Computed properties of MgScSe2I (I-4m2)

The formula and the starting structure were drawn at random, so another structure may well be more stable.

Method
The geometry is from PBEsol (VASP, 450 eV cutoff) under symmetry constraints. Values from the machine-learned potential MACE-MPA-0 follow a separate relaxation.

Computing times, on virtual CPUs of a shared server
Method | k-points | One run
PBEsol (VASP) | 7×7×7 | 2.2 min on 1 CPU
MACE-MPA-0 | n/a | under 1 s on 1 CPU
One run is the wall time to compute the 5-atom cell from scratch, at fixed geometry with those k-points, plus any analysis of its bands, orbitals and charges, which differs between methods.

Spin-orbit coupling is left out of the properties listed below, though the crystal holds I. The formation energy's elemental references include the I2 molecule. In PBEsol, the valence edge lies off the points of symmetry and was only roughly located, which at times puts the hole mass 10% or more off.

Structure
data_MgScSe2I
_symmetry_space_group_name_H-M 'I-4m2'
_symmetry_Int_Tables_number 119
_cell_length_a 4.26
_cell_length_b 4.26
_cell_length_c 15.936
_cell_angle_alpha 90
_cell_angle_beta 90
_cell_angle_gamma 90
loop_
_atom_site_label
_atom_site_fract_x
_atom_site_fract_y
_atom_site_fract_z
Mg1 0.5 0 0.25
Sc1 0 0 0.5
Se1 0.5 0 0.0884
I1 0 0.5 0.25

Mg has 4 I at 3.01 and 2 Se at 2.58 Å; Sc has 4 Se at 2.55 Å.

Properties
Band gap (eV): PBEsol gives 1.70
Formation energy (eV/atom): PBEsol gives −1.225, MACE-MPA-0 gives −1.266
Volume per atom (Å³): PBEsol gives 28.92, MACE-MPA-0 gives 30.29
Bulk modulus (GPa): PBEsol gives 44, MACE-MPA-0 gives 37
Harmonic-mean electron mass (m_e): PBEsol gives 0.588
Harmonic-mean hole mass (m_e): PBEsol gives 1.21
Shear modulus (GPa): PBEsol gives 12, MACE-MPA-0 gives 13

In PBEsol the gap is indirect; the valence edge is mainly Se p and I p; the conduction edge is mainly Sc d and Mg s.

Stability
At 0 K, PBEsol finds no imaginary vibration at the zone centre.